Relaxed crystal structures

Na2PtAs2 (Cmcm), relaxed in r2SCAN+rVV10:
{"group": "Cmcm", "cell": {"a": 5.839, "b": 13.488, "c": 5.569}, "sites": [["Na", "4c", 0, 0.1968, 0.25], ["Na", "4c", 0, 0.5714, 0.25], ["Pt", "4a", 0, 0, 0], ["As", "8g", 0.2126, 0.8749, 0.25]]}

Na2PdSb2 (Cmcm), relaxed in LDA:
{"group": "Cmcm", "cell": {"a": 6.074, "b": 14.202, "c": 5.603}, "sites": [["Na", "4c", 0, 0.1877, 0.25], ["Na", "4c", 0, 0.5834, 0.25], ["Pd", "4a", 0, 0, 0], ["Sb", "8g", 0.2577, 0.8846, 0.25]]}

Na2PdAs2 (P21/c), relaxed in r2SCAN:
{"group": "P2_1/c", "cell": {"a": 4.99, "b": 6.323, "c": 6.37, "beta": 87.44}, "sites": [["Na", "4e", 0.449, 0.7226, 0.1501], ["Pd", "2a", 0, 0, 0], ["As", "4e", 0.0719, 0.366, 0.1313]]}

Na2PdAs2 (P21/c), relaxed in r2SCAN+rVV10:
{"group": "P2_1/c", "cell": {"a": 4.953, "b": 6.304, "c": 6.352, "beta": 87.51}, "sites": [["Na", "4e", 0.4502, 0.7219, 0.1504], ["Pd", "2a", 0, 0, 0], ["As", "4e", 0.0712, 0.3659, 0.1315]]}

Li2PdAs2 (P21/c), relaxed in r2SCAN:
{"group": "P2_1/c", "cell": {"a": 4.44, "b": 6.218, "c": 6.217, "beta": 85.97}, "sites": [["Li", "4e", 0.4324, 0.715, 0.1503], ["Pd", "2a", 0, 0, 0], ["As", "4e", 0.0898, 0.3661, 0.128]]}

Li2PtAs2 (P21/c), relaxed in r2SCAN+rVV10:
{"group": "P2_1/c", "cell": {"a": 4.481, "b": 6.145, "c": 6.177, "beta": 84.81}, "sites": [["Li", "4e", 0.4252, 0.7321, 0.1497], ["Pt", "2a", 0, 0, 0], ["As", "4e", 0.1011, 0.3683, 0.125]]}

Li2PdSb2 (P21/c), relaxed in r2SCAN:
{"group": "P2_1/c", "cell": {"a": 4.818, "b": 6.677, "c": 6.743, "beta": 86.67}, "sites": [["Li", "4e", 0.411, 0.7393, 0.1176], ["Pd", "2a", 0, 0, 0], ["Sb", "4e", 0.1013, 0.358, 0.1389]]}

Li2PdSb2 (P21/c), relaxed in r2SCAN+rVV10:
{"group": "P2_1/c", "cell": {"a": 4.778, "b": 6.652, "c": 6.724, "beta": 86.79}, "sites": [["Li", "4e", 0.4122, 0.7404, 0.1189], ["Pd", "2a", 0, 0, 0], ["Sb", "4e", 0.1023, 0.3583, 0.139]]}

Li2PdBi2 (P21/c), relaxed in r2SCAN:
{"group": "P2_1/c", "cell": {"a": 4.926, "b": 6.883, "c": 6.984, "beta": 86.26}, "sites": [["Li", "4e", 0.3919, 0.754, 0.1089], ["Pd", "2a", 0, 0, 0], ["Bi", "4e", 0.1179, 0.3561, 0.1403]]}
